Relaxed point defects in PdZn2O4 (Cmmm)

Each is one defect in a periodic cell, named by the atoms that it adds and removes. Nearby atoms may have rearranged, and its site needn't be the most stable one. Unless it was free, the lattice is the bulk crystal's, which may come from another functional.

O in place of one Zn atom (O49Pd12Zn23, charge -2), loosely relaxed in r2SCAN:
84
Lattice="6.0036 -8.614 0 6.0036 8.614 0 6.0036 0 9.0536" pbc="T T T"
O 2.914 -2.313 0.034
O 5.934 6.634 0.006
Zn 6.018 -5.578 1.506
O 4.396 -4.281 1.507
O 7.629 -4.287 1.507
Zn 7.373 -2.194 1.506
Zn 4.372 -2.129 1.507
Zn 10.302 -2.027 1.508
O 1.217 -0.091 1.507
O 7.34 -0.063 1.507
O 4.715 -0.048 1.508
O 10.617 -0.048 1.507
O 1.928 1.093 1.505
Zn 3.837 1.682 1.507
Zn 7.713 2.007 1.51
O 7.719 4.199 1.509
O 4.273 4.509 1.508
Zn 7.249 6.143 1.508
Pd 8.997 -4.258 3.025
O 8.855 -2.258 3.037
O 5.908 -2.039 3.015
O 11.935 -1.98 3.01
Pd 6.025 -0.017 3.029
Pd 11.918 0.032 3.017
Pd 9.028 4.273 3.021
O 8.914 6.3 2.979
O 6.173 1.949 3.053
O 9.013 2.303 3.111
O 9.26 -6.204 3.203
O 12.015 2.049 3.183
Zn 7.66 -6.561 4.41
O 7.666 -4.323 4.538
O 10.305 -4.152 4.528
Zn 7.361 -2.241 4.54
Zn 13.429 -2.16 4.495
Zn 10.376 -2.046 4.531
O 7.312 -0.075 4.548
O 4.68 -0.017 4.506
O 13.28 -0.005 4.518
Zn 7.616 2.052 4.549
Zn 10.531 2.202 4.51
Zn 4.772 2.392 4.479
O 7.687 4.323 4.502
O 10.32 4.378 4.538
Zn 10.394 6.529 4.503
O 10.629 0.017 4.562
O 9.02 -6.274 6.029
Pd 8.98 -4.278 6.042
O 11.946 -1.999 6.01
Pd 5.97 0.006 6.027
Pd 11.975 0.005 6.041
O 6.013 2.006 6.005
O 9.025 2.34 6.04
Pd 8.983 4.336 6.026
O 8.93 6.342 6.007
O 8.927 -2.271 6.059
O 5.943 -1.998 6.056
O 12.017 2.005 6.064
O 13.673 -4.322 7.53
O 10.318 -4.238 7.53
Zn 13.375 -2.236 7.522
O 13.316 -0.073 7.521
O 7.276 -0.004 7.549
O 16.632 0.015 7.507
Zn 13.61 2.06 7.524
O 10.306 4.459 7.541
Zn 10.384 6.563 7.533
Zn 10.519 -6.418 7.559
Zn 7.43 -2.153 7.572
Zn 10.399 -2.091 7.562
O 10.684 -0.018 7.562
Zn 10.769 2.382 7.587
O 13.689 4.326 7.567
Zn 7.659 2.054 7.655
O 12.01 -6.565 8.881
O 9.256 2.41 8.865
Pd 9.026 -4.341 9.048
Pd 15.001 -4.257 9.044
O 14.863 -2.257 9.03
Pd 12.028 -0.018 9.04
O 12.17 1.949 9.02
O 15.01 2.303 8.96
O 11.915 -2.04 9.051
Pd 17.923 0.033 9.051

O in place of one Zn atom (O49Pd12Zn23, charge -4), loosely relaxed in r2SCAN:
84
Lattice="6.0036 -8.614 0 6.0036 8.614 0 6.0036 0 9.0536" pbc="T T T"
Pd 9.029 -4.285 0.038
Pd 6.021 0.008 0.011
O 6.172 -5.904 0.718
O 7.761 -4.096 1.548
Zn 4.517 -2.147 1.523
Zn 7.55 -2.08 1.532
Zn 10.544 -2.067 1.526
O 1.471 -0.042 1.482
O 4.62 -0.045 1.522
O 7.332 -0.038 1.53
O 10.802 0.017 1.481
Zn 3.007 1.186 1.516
O 7.691 4.355 1.501
O 4.346 4.488 1.513
Zn 7.515 6.508 1.521
O 4.293 -4.205 1.552
Zn 10.525 2.123 1.637
Zn 7.325 2.309 1.573
Pd 9.054 -4.28 3.007
O 6.007 -2.007 3.031
O 12.085 -2.001 3.037
Pd 5.997 0.002 3.032
O 8.948 2.339 2.958
Pd 8.99 4.349 3.037
O 8.991 -6.312 3.116
O 9.073 -2.264 3.072
Pd 12.044 0.027 3.089
O 6.072 1.99 3.093
O 9.017 6.356 3.056
O 11.838 1.993 3.289
Zn 7.43 -6.384 4.449
Zn 4.509 2.155 4.407
O 7.709 -4.283 4.534
Zn 4.54 -2.181 4.531
Zn 10.577 -2.174 4.537
Zn 7.553 -2.138 4.521
O 4.644 -0.041 4.537
O 7.356 -0.045 4.512
Zn 7.449 2.218 4.529
O 10.314 4.34 4.534
O 10.37 -4.303 4.553
Zn 13.555 -2.067 4.554
O 13.362 0.013 4.646
Zn 10.421 2.031 4.635
O 7.665 4.357 4.563
O 10.626 -0.07 4.679
O 5.949 1.964 5.927
O 8.957 2.32 5.936
O 8.999 -6.316 6.019
Pd 9.027 -4.314 6.035
O 9.02 -2.32 6.049
O 6.02 -2.048 6.021
Pd 6.011 -0.032 5.983
Pd 9 4.323 6.045
O 12.016 -2.019 6.068
Pd 12.006 -0.005 6.099
O 12.014 2.003 6.147
O 9.016 6.313 6.059
Zn 10.533 -6.452 7.424
O 7.426 -0.101 7.393
O 16.668 -0.033 7.437
O 10.359 -4.285 7.531
Zn 7.447 -2.255 7.542
Zn 7.89 1.886 7.532
O 13.72 4.276 7.548
O 10.35 4.354 7.533
O 13.712 -4.319 7.562
Zn 13.433 -2.248 7.582
Zn 10.428 -2.069 7.559
O 13.379 -0.079 7.555
O 10.663 0.009 7.571
Zn 13.716 1.984 7.561
Zn 10.456 6.535 7.567
Zn 10.833 2.402 7.755
O 12.175 -6.707 8.592
O 8.963 -2.294 9.047
O 14.992 -2.27 9.031
Pd 6.098 -0.028 8.955
O 12.283 1.987 9.005
O 9.195 2.293 8.955
O 15.188 2.302 9.03
O 12.008 6.566 9.047
Pd 9.046 -4.307 9.051
O 11.941 -1.997 9.052

O in place of one Zn atom (O49Pd12Zn23, charge -3, atomic moments summing to 0.9 μB), loosely relaxed in r2SCAN:
84
Lattice="6.0036 -8.614 0 6.0036 8.614 0 6.0036 0 9.0536" pbc="T T T"
O 2.913 -2.309 0.033
O 5.938 6.617 0.001
Zn 6.033 -5.545 1.501
O 4.388 -4.283 1.507
O 7.609 -4.282 1.506
Zn 7.382 -2.209 1.504
Zn 4.378 -2.145 1.508
Zn 10.317 -2.064 1.505
O 1.22 -0.112 1.508
O 7.338 -0.063 1.508
O 10.623 -0.072 1.507
O 4.71 -0.043 1.509
O 1.942 1.045 1.505
Zn 3.835 1.702 1.506
Zn 7.706 2.02 1.514
O 7.704 4.197 1.51
O 4.264 4.499 1.507
Zn 7.251 6.138 1.512
Pd 9 -4.251 3.049
O 8.863 -2.25 3.046
O 5.91 -2.036 3.013
O 11.937 -1.995 3.017
Pd 6.021 -0.019 3.029
Pd 11.917 0.019 3.021
Pd 9.022 4.278 3.028
O 8.915 6.303 2.984
O 6.169 1.951 3.059
O 9.01 2.304 3.116
O 9.262 -6.202 3.217
O 12.018 2.047 3.172
Zn 7.656 -6.545 4.411
Zn 7.362 -2.25 4.535
Zn 13.423 -2.171 4.497
Zn 10.375 -2.053 4.534
O 7.312 -0.073 4.546
O 4.678 -0.016 4.508
O 13.28 -0.001 4.523
Zn 10.539 2.211 4.5
Zn 4.775 2.414 4.486
O 7.667 4.318 4.516
O 10.336 4.379 4.543
Zn 10.399 6.521 4.501
O 7.654 -4.32 4.578
O 10.342 -4.151 4.59
O 10.62 0.022 4.576
Zn 7.617 2.061 4.552
O 9.024 -6.272 6.04
O 5.944 -1.994 6.048
O 11.944 -1.992 6.017
Pd 5.972 0.006 6.025
Pd 11.974 0.007 6.044
O 6.018 2.004 6.004
O 9.033 2.341 6.031
Pd 8.987 4.34 6.014
O 8.929 6.348 5.996
Pd 8.984 -4.273 6.056
O 8.926 -2.265 6.068
O 12.021 2.006 6.066
O 13.66 -4.317 7.489
O 10.331 -4.24 7.528
Zn 13.38 -2.243 7.519
O 13.314 -0.066 7.524
O 7.278 0 7.545
O 16.625 0.014 7.493
Zn 13.596 2.082 7.52
O 10.345 4.458 7.479
Zn 10.391 6.55 7.523
Zn 10.513 -6.424 7.572
Zn 7.427 -2.161 7.57
Zn 10.401 -2.094 7.562
O 10.681 -0.015 7.562
Zn 7.651 2.072 7.649
Zn 10.763 2.4 7.582
O 13.667 4.325 7.556
O 12.01 -6.57 8.888
O 9.251 2.413 8.853
Pd 9.019 -4.335 9.043
Pd 15.005 -4.25 9.018
O 14.872 -2.248 9.016
O 11.918 -2.036 9.05
Pd 12.024 -0.018 9.042
Pd 17.921 0.018 9.047
O 12.158 1.953 9.02
O 14.997 2.305 8.956

O in place of one Pd atom (O49Pd11Zn24, charge -2), loosely relaxed in r2SCAN:
84
Lattice="6.0036 -8.614 0 6.0036 8.614 0 6.0036 0 9.0536" pbc="T T T"
Pd 8.958 -4.375 0.016
Pd 3.001 -4.256 0.011
O 8.962 -2.372 0.015
O 6.017 -1.983 0.008
Pd 6.027 0.015 0.009
O 2.954 2.236 0.02
O 8.992 2.351 0.03
Zn 10.501 -1.922 1.332
Zn 7.361 6.589 1.431
Zn 7.528 -6.756 1.504
O 7.639 -4.401 1.499
O 4.318 -4.251 1.51
Zn 7.483 -2.192 1.523
Zn 4.453 -2.112 1.522
O 4.673 0.027 1.485
O 7.333 0.017 1.508
Zn 10.328 1.828 1.496
Zn 4.485 2.157 1.505
Zn 7.45 2.26 1.498
O 4.269 4.248 1.516
O 7.701 4.39 1.517
O 1.342 -0.066 1.698
O 10.415 -0.067 1.928
O 8.996 -6.344 3.033
Pd 8.963 -4.339 3.008
O 8.926 -2.353 3.01
O 5.977 -1.982 3.003
Pd 5.994 0.015 2.995
O 6.004 2.023 2.992
O 11.971 1.978 3.004
O 8.964 2.342 3.01
Pd 9.02 4.344 3.022
O 11.968 -2.03 3.095
Pd 11.971 -0.031 3.089
O 9.016 6.333 3.059
O 7.657 -4.334 4.543
O 10.297 -4.306 4.508
Zn 7.487 -2.16 4.543
Zn 13.484 -2.151 4.511
Zn 10.44 -2.112 4.468
O 4.657 0.039 4.505
O 7.329 -0.008 4.451
Zn 4.487 2.147 4.49
Zn 10.514 2.141 4.487
Zn 13.498 2.126 4.498
Zn 7.521 2.165 4.498
O 7.693 4.343 4.535
O 10.332 4.31 4.539
Zn 10.457 6.525 4.543
O 10.673 0.002 4.648
O 13.38 -0.007 4.587
Pd 8.984 -4.277 6.029
O 9.011 -2.296 6.011
O 5.994 -1.97 5.99
Pd 6.063 0.036 5.995
O 6.066 2.044 5.965
O 12.056 2.007 6.04
O 9.042 2.293 5.985
Pd 8.998 4.279 6.04
O 9.04 -6.291 6.05
O 12.051 -1.996 6.086
Pd 12.051 0.003 6.073
O 9.068 6.285 6.122
O 7.587 -0.011 7.203
Zn 10.635 -6.195 7.397
O 13.669 -4.398 7.541
O 10.326 -4.229 7.541
Zn 10.499 -2.095 7.518
O 16.787 0.2 7.534
Zn 7.664 1.893 7.532
Zn 10.562 2.138 7.515
Zn 13.57 2.158 7.545
O 13.695 4.329 7.545
Zn 10.729 6.191 7.545
Zn 13.557 -2.155 7.555
O 10.704 0.026 7.567
O 13.383 0.02 7.587
O 10.3 4.19 7.556
Zn 7.502 -1.895 7.701
O 17.525 0.337 8.749
O 11.873 -6.796 8.913
O 9.029 -2.257 9.048
O 11.974 6.392 9.02
O 12.014 2.021 9.051

O in place of one Pd atom (O49Pd11Zn24, charge -4), loosely relaxed in r2SCAN:
84
Lattice="6.0036 -8.614 0 6.0036 8.614 0 6.0036 0 9.0536" pbc="T T T"
Pd 2.991 -4.218 0.039
O 8.949 -2.397 0.037
O 3.037 -2.217 0.023
O 6.047 -1.998 0.026
Pd 6.061 0.001 0.029
O 6.048 2 0.027
O 3.04 2.222 0.022
O 8.95 2.405 0.043
Pd 2.993 4.223 0.039
Zn 10.542 -1.507 0.864
Zn 10.547 1.539 0.887
Zn 7.359 -6.607 1.471
O 7.689 -4.402 1.537
O 4.293 -4.184 1.539
Zn 7.532 -2.205 1.548
Zn 4.48 -2.119 1.532
O 4.705 0.002 1.498
O 7.379 0.002 1.517
Zn 4.48 2.121 1.535
O 4.297 4.182 1.538
O 7.685 4.409 1.536
Zn 7.347 6.606 1.466
Zn 7.524 2.21 1.55
O 1.331 -0.001 1.676
O 10.468 0.007 2.005
Pd 9.004 -4.328 3.036
O 6.006 -1.999 2.996
Pd 6.029 0 3.005
O 5.999 2 3.003
Pd 8.999 4.327 3.037
O 9.019 -6.329 3.072
O 8.905 -2.336 3.074
O 12.069 -1.994 3.144
Pd 12.045 0.003 3.142
O 12.065 2 3.141
O 8.898 2.336 3.072
O 9.023 6.328 3.069
Zn 10.467 -2.095 4.381
O 4.647 -0.005 4.439
Zn 10.459 2.093 4.38
Zn 10.469 -6.483 4.517
O 10.332 -4.255 4.543
O 7.351 0.004 4.485
O 10.328 4.247 4.539
Zn 10.48 6.467 4.506
Zn 7.514 -6.441 4.555
O 7.689 -4.307 4.572
Zn 7.53 -2.116 4.563
O 13.432 0.003 4.636
Zn 7.519 2.124 4.568
O 7.681 4.305 4.57
Zn 7.521 6.448 4.552
O 10.712 0.004 4.683
O 5.996 -2.015 5.926
O 5.986 2.001 5.94
Pd 5.952 -0.008 5.992
O 9.082 -6.232 6.095
Pd 9.008 -4.235 6.06
O 9.027 -2.242 6.053
O 12.084 -1.997 6.111
Pd 12.087 0.002 6.103
O 12.088 2.002 6.114
O 9.02 2.239 6.057
Pd 9.003 4.232 6.055
O 9.075 6.226 6.078
O 16.317 -0.051 7.104
O 7.368 -0.007 7.337
Zn 10.822 6.113 7.448
Zn 10.832 -6.103 7.463
Zn 10.547 -2.103 7.527
Zn 10.549 2.109 7.527
O 13.701 -4.356 7.552
O 10.326 -4.176 7.569
Zn 13.603 -2.167 7.56
O 10.731 0.003 7.593
O 13.412 -0.001 7.61
Zn 13.607 2.165 7.565
O 10.322 4.181 7.564
O 13.701 4.362 7.552
Zn 7.57 -1.883 7.696
Zn 7.575 1.866 7.703
O 16.388 0.018 8.531
O 12.063 -6.31 8.977
O 12.051 6.317 8.968

O in place of one Pd atom (O49Pd11Zn24, charge -1, atomic moments summing to 0.9 μB), loosely relaxed in r2SCAN:
84
Lattice="6.0036 -8.614 0 6.0036 8.614 0 6.0036 0 9.0536" pbc="T T T"
Pd 8.96 -4.359 0.009
Pd 2.996 -4.274 0.005
O 3.024 -2.274 0.007
O 6.015 -1.986 0.004
Pd 6.017 0.011 -0.001
O 2.952 2.251 0.026
O 9.006 2.335 0.015
O 5.99 6.422 0
Zn 10.534 -2.073 1.393
Zn 7.403 6.549 1.431
Zn 7.569 -6.718 1.508
O 7.643 -4.356 1.493
O 4.318 -4.289 1.507
Zn 7.494 -2.169 1.518
Zn 4.475 -2.138 1.528
O 4.676 0.021 1.485
O 7.318 0.011 1.512
Zn 10.399 1.992 1.506
Zn 4.501 2.168 1.505
Zn 7.47 2.214 1.502
O 4.271 4.273 1.518
O 7.7 4.341 1.515
O 1.376 -0.063 1.734
O 10.485 -0.049 1.834
O 8.993 -6.325 3.029
Pd 8.959 -4.323 3.006
O 8.943 -2.331 3.006
O 5.968 -1.986 3.013
Pd 5.981 0.01 3.009
Pd 11.968 -0.026 3.028
O 6.002 2.016 2.995
O 11.988 1.979 2.963
O 8.99 2.318 3.017
Pd 9.012 4.325 3.019
O 8.994 6.312 3.038
O 11.955 -2.019 3.066
Zn 7.518 -6.479 4.512
O 7.655 -4.321 4.539
O 10.289 -4.3 4.508
Zn 13.481 -2.17 4.517
Zn 10.437 -2.131 4.501
O 4.639 0.036 4.507
O 7.3 -0.016 4.483
O 13.318 -0.007 4.533
Zn 4.497 2.153 4.492
Zn 7.527 2.154 4.505
Zn 10.547 2.184 4.502
O 7.691 4.327 4.528
O 10.326 4.321 4.533
Zn 10.438 6.532 4.55
Zn 7.458 -2.173 4.552
O 10.676 0.011 4.591
O 9.028 -6.297 6.04
Pd 8.979 -4.283 6.034
O 8.987 -2.302 6.025
O 5.969 -1.969 6.022
Pd 6.033 0.034 6.012
Pd 12.026 0.003 6.046
O 6.058 2.037 5.982
O 12.052 2.006 6.018
O 9.052 2.3 5.99
Pd 8.997 4.286 6.037
O 12.02 -1.993 6.061
O 9.027 6.291 6.092
O 7.552 -0.001 7.233
Zn 10.608 -6.219 7.405
O 13.671 -4.394 7.541
O 10.319 -4.242 7.538
Zn 10.497 -2.108 7.528
Zn 13.556 -2.148 7.549
Zn 7.667 1.92 7.519
Zn 13.568 2.148 7.546
Zn 10.567 2.152 7.515
O 13.689 4.324 7.546
O 10.703 0.025 7.552
O 13.356 0.015 7.558
O 16.794 0.203 7.62
O 10.299 4.21 7.55
Zn 10.716 6.218 7.586
Zn 7.495 -1.912 7.685
O 17.569 0.347 8.786
O 11.873 -6.809 8.944
O 14.991 -2.356 9.048
O 12.009 2.015 9.048

O in place of one Pd atom (O49Pd11Zn24, charge -3, atomic moments summing to 0.9 μB), loosely relaxed in r2SCAN:
84
Lattice="6.0036 -8.614 0 6.0036 8.614 0 6.0036 0 9.0536" pbc="T T T"
Pd 9.048 -4.272 0.049
O 6.043 -2.019 0.014
Pd 5.994 -0.025 0.02
O 6.008 1.98 0.018
O 3.055 2.329 0.025
Pd 8.92 4.328 0.041
O 6.1 -6.287 0.063
O 3.125 -2.283 0.073
O 8.979 -2.263 0.073
O 8.925 2.36 0.06
Zn 10.641 -1.324 0.524
Zn 7.513 -6.709 1.438
Zn 10.643 2.107 1.431
O 4.251 -4.35 1.512
O 7.73 -4.266 1.522
Zn 4.541 -2.186 1.533
O 4.675 0.004 1.503
O 7.327 0.009 1.516
Zn 4.523 2.203 1.539
O 7.632 4.329 1.546
Zn 7.383 6.559 1.532
Zn 7.621 -2.111 1.589
Zn 7.521 2.12 1.558
O 4.325 4.258 1.564
O 1.394 -0.033 1.717
O 10.56 0.118 1.73
O 8.973 -6.305 3.011
Pd 8.994 -4.295 3.047
O 6.001 -2 2.967
Pd 5.981 -0.006 3.007
O 5.96 1.996 3.04
Pd 8.964 4.278 3.038
O 9.04 6.268 3.003
O 12.09 -1.988 3.121
Pd 11.986 0.005 3.069
O 11.957 2.017 3.077
O 8.917 2.285 3.069
O 8.932 -2.303 3.175
Zn 10.555 -2.186 4.408
O 4.605 -0.074 4.446
Zn 10.335 -6.565 4.537
O 7.288 0.057 4.533
Zn 10.395 2.055 4.51
Zn 13.392 2.208 4.512
O 10.309 4.238 4.518
Zn 10.502 6.387 4.523
Zn 7.541 6.523 4.502
O 7.639 -4.306 4.556
O 10.275 -4.296 4.605
Zn 7.591 -2.087 4.615
O 10.625 -0.02 4.611
O 13.31 0.038 4.608
Zn 7.417 2.176 4.598
O 7.659 4.266 4.567
O 6.037 -2.085 5.863
O 8.939 6.281 5.909
O 8.897 -6.3 6.005
O 12.006 -2.016 6.042
Pd 5.911 -0.064 5.984
O 5.806 1.939 5.992
Pd 8.998 4.299 6.034
Pd 8.925 -4.298 6.069
Pd 11.965 -0.021 6.07
O 11.937 1.984 6.075
O 8.944 2.3 6.084
O 9.005 -2.29 6.184
O 16.44 -0.462 7.21
O 7.298 0.205 7.338
Zn 10.715 -2.325 7.54
Zn 13.768 -2.046 7.528
O 10.359 4.201 7.534
Zn 11.918 5.327 7.465
O 10.247 -4.321 7.577
O 13.73 -4.26 7.563
O 10.642 -0.042 7.6
O 13.323 -0.022 7.563
Zn 13.574 2.043 7.555
Zn 10.477 2.075 7.554
O 13.582 4.207 7.562
Zn 10.789 -6.226 7.679
Zn 7.501 2.117 7.692
Zn 7.983 -1.429 7.839
O 16.171 0.413 8.15
O 12.269 6.514 8.923

Zn in place of one O atom (O47Pd12Zn25, charge +2), loosely relaxed in r2SCAN:
84
Lattice="6.0036 -8.614 0 6.0036 8.614 0 6.0036 0 9.0536" pbc="T T T"
Pd 3 -4.291 0.007
O 9.011 -2.348 0.003
O 2.97 -2.16 0.028
O 5.999 -2.001 0
O 6 2.002 0
O 2.969 2.16 0.028
O 9.011 2.348 0.003
Pd 3 4.291 0.007
O 6.018 -6.6 0.065
Pd 12.062 0 0.146
O 6.018 6.6 0.065
O 4.569 0.001 1.416
O 4.312 -4.305 1.515
O 7.684 -4.252 1.514
Zn 4.54 -2.235 1.543
Zn 10.474 -2.155 1.528
Zn 7.497 -2.13 1.528
O 7.28 -0.001 1.519
O 10.689 0 1.518
Zn 7.497 2.129 1.528
Zn 4.54 2.234 1.543
Zn 10.473 2.154 1.528
O 4.312 4.304 1.515
O 7.684 4.253 1.514
Zn 7.356 -6.254 1.559
Zn 7.356 6.254 1.559
O 8.965 -6.306 3.002
Pd 8.999 -4.299 3.032
O 8.995 -2.297 3.027
O 5.971 -1.998 3.034
O 11.988 -2.01 3.009
Pd 5.959 -0.001 3.029
Pd 12.003 0 2.956
O 5.972 1.998 3.034
O 11.989 2.01 3.009
O 8.994 2.297 3.027
Pd 8.999 4.299 3.032
O 8.965 6.306 3.003
Zn 10.506 -6.445 4.548
O 7.688 -4.308 4.539
O 10.316 -4.314 4.532
Zn 7.507 -2.17 4.534
Zn 10.486 -2.133 4.53
Zn 13.518 -2.129 4.53
O 7.309 -0.001 4.471
O 13.306 -0.001 4.543
Zn 10.486 2.133 4.529
Zn 13.519 2.128 4.53
Zn 7.508 2.17 4.535
O 7.688 4.309 4.539
O 10.316 4.313 4.532
Zn 10.506 6.445 4.548
O 4.717 0 4.601
O 10.678 0 4.574
O 9.018 -6.327 6.04
Pd 9.006 -4.323 6.04
O 6.031 -2 6.048
O 12.014 -2 6.027
Pd 12.004 0 6.029
O 6.032 1.999 6.048
O 12.015 2 6.027
Pd 9.006 4.323 6.04
O 9.019 6.327 6.04
O 9.013 -2.324 6.063
Pd 6.063 0 6.059
O 9.013 2.324 6.063
Zn 7.409 -2.281 7.539
Zn 10.614 -2.311 7.502
Zn 13.527 -2.127 7.531
O 16.751 0 7.52
Zn 13.527 2.127 7.531
Zn 7.41 2.281 7.539
Zn 10.614 2.311 7.502
Zn 10.485 -6.537 7.553
O 10.324 -4.338 7.558
O 13.691 -4.28 7.554
O 10.636 0.001 7.599
O 13.326 0 7.561
O 10.324 4.337 7.558
O 13.691 4.28 7.554
Zn 10.485 6.537 7.553
O 7.427 -0.001 7.663
Zn 9.046 0 8.832
Pd 12.003 0 9.051

Zn in place of one O atom (O47Pd12Zn25, charge +4), loosely relaxed in r2SCAN:
84
Lattice="6.0036 -8.614 0 6.0036 8.614 0 6.0036 0 9.0536" pbc="T T T"
Pd 3.076 -4.376 0
Zn 6.006 -4.08 0.002
O 9.131 2.241 0.004
Pd 6.002 8.537 -0.001
O 4.471 -4.418 1.412
O 7.541 -4.42 1.41
Zn 10.506 -2.258 1.535
Zn 4.398 -1.967 1.542
Zn 7.616 -1.965 1.543
O 1.317 -0.071 1.49
O 10.688 -0.072 1.49
O 4.691 0.073 1.51
O 7.318 0.069 1.508
Zn 4.563 2.203 1.542
Zn 7.463 2.191 1.538
O 4.249 4.249 1.499
O 7.759 4.251 1.499
Zn 7.503 6.356 1.538
Zn 7.691 -6.69 1.611
Zn 10.333 1.929 1.617
O 12.008 1.935 2.89
Pd 8.941 -4.337 3.016
O 8.978 -2.34 3.01
O 12.005 -2.06 3.003
O 6.005 -1.987 2.977
Pd 12.005 -0.058 3.004
Pd 6.005 0.009 3.033
Pd 9.071 4.279 3.016
O 9.037 6.276 3.009
O 9.006 -6.336 3.061
O 6.008 2.014 3.076
O 9.004 2.28 3.06
O 10.3 -4.314 4.454
Zn 4.516 -2.167 4.523
Zn 7.492 -2.171 4.519
Zn 10.517 -2.17 4.531
Zn 13.494 -2.171 4.525
O 4.696 -0.032 4.545
O 7.313 -0.035 4.546
O 10.698 -0.033 4.505
O 13.314 -0.034 4.503
Zn 4.516 2.12 4.525
Zn 7.497 2.117 4.528
Zn 10.518 2.12 4.523
Zn 13.5 2.116 4.526
O 7.712 4.302 4.453
O 7.711 -4.313 4.596
O 10.302 4.302 4.595
O 9.006 -6.336 5.993
Pd 9.069 -4.337 6.035
O 9.033 -2.34 6.042
O 6.005 -2.058 6.047
Pd 6.003 -0.057 6.045
Pd 12.006 0.008 6.016
O 12.007 2.014 5.972
O 9.008 2.28 5.991
Pd 8.943 4.278 6.032
O 8.975 6.276 6.04
O 12.005 -1.987 6.069
O 6.006 1.937 6.155
Zn 10.333 -6.677 7.438
Zn 7.68 1.932 7.435
Zn 7.504 -2.259 7.514
Zn 10.399 -1.967 7.506
Zn 13.609 -1.97 7.505
O 10.692 0.071 7.539
O 13.322 0.07 7.538
Zn 10.552 2.195 7.511
Zn 13.459 2.197 7.508
O 10.254 4.25 7.549
Zn 10.506 6.358 7.51
O 10.473 -4.426 7.639
O 13.544 -4.42 7.637
O 7.32 -0.067 7.561
O 16.694 -0.063 7.561
O 13.763 4.248 7.553
O 14.99 -2.366 9.05
O 12.005 -2.049 9.048
Pd 12.008 0.032 9.049
O 8.883 2.241 9.05
O 12.007 6.593 9.049
Pd 14.939 -4.375 9.05
O 9.024 -2.367 9.051
O 12.01 2.008 9.051

Zn in place of one O atom (O47Pd12Zn25, charge +1, atomic moments summing to 1 μB), loosely relaxed in r2SCAN:
84
Lattice="6.0036 -8.614 0 6.0036 8.614 0 6.0036 0 9.0536" pbc="T T T"
O 6.055 -6.589 0.028
Pd 9.009 -4.304 0.009
O 9.013 -2.326 0.012
O 2.983 -2.189 0.034
O 5.993 -2.002 0.009
Pd 5.987 0 0.008
O 5.994 2.003 0.009
O 2.981 2.189 0.033
O 9.012 2.326 0.011
Pd 9.009 4.304 0.009
O 6.055 6.589 0.027
Pd 0.18 0 0.111
O 4.55 0.001 1.421
O 4.32 -4.335 1.515
O 7.69 -4.242 1.516
Zn 4.54 -2.253 1.544
Zn 7.498 -2.125 1.529
Zn 10.493 -2.092 1.524
O 7.285 -0.001 1.516
O 10.783 0 1.494
Zn 7.498 2.125 1.53
Zn 10.493 2.091 1.524
Zn 4.54 2.253 1.544
O 7.69 4.242 1.516
O 4.32 4.334 1.515
Zn 7.358 -6.257 1.552
Zn 7.358 6.257 1.552
O 8.976 -6.29 3.003
Pd 9.008 -4.284 3.032
O 9 -2.281 3.029
O 5.972 -1.999 3.025
O 12.014 -2.025 3.022
Pd 5.953 -0.001 3.021
Pd 12.083 0 2.976
O 5.972 1.999 3.026
O 12.014 2.025 3.023
O 8.999 2.281 3.028
Pd 9.008 4.284 3.032
O 8.977 6.29 3.003
Zn 10.498 -6.446 4.549
O 7.694 -4.299 4.537
O 10.319 -4.301 4.534
Zn 7.51 -2.155 4.537
Zn 10.473 -2.066 4.523
Zn 13.499 -2.135 4.532
O 7.314 -0.001 4.453
Zn 10.473 2.066 4.523
Zn 13.499 2.134 4.532
Zn 7.51 2.155 4.537
O 7.694 4.3 4.537
O 10.318 4.3 4.534
Zn 10.498 6.446 4.548
O 4.693 0.001 4.566
O 13.297 -0.001 4.609
O 10.589 0.001 4.682
O 9.004 -6.326 6.03
Pd 9.009 -4.327 6.04
O 6.017 -2.001 6.025
Pd 6.04 0 6.035
O 6.018 2.001 6.025
Pd 9.009 4.327 6.04
O 9.004 6.326 6.03
O 9.005 -2.332 6.072
O 11.999 -2.002 6.051
Pd 11.971 0 6.068
O 11.999 2.002 6.051
O 9.004 2.332 6.072
O 16.659 0 7.421
Zn 7.403 -2.293 7.518
Zn 10.601 -2.314 7.512
Zn 13.534 -2.107 7.532
Zn 13.533 2.108 7.532
Zn 7.403 2.294 7.518
Zn 10.601 2.313 7.512
Zn 10.467 -6.595 7.563
O 10.325 -4.357 7.558
O 13.694 -4.263 7.556
O 7.452 -0.002 7.567
O 10.601 0.002 7.641
O 13.325 0 7.586
O 13.694 4.264 7.556
O 10.325 4.355 7.558
Zn 10.467 6.594 7.563
Zn 8.997 0 8.887
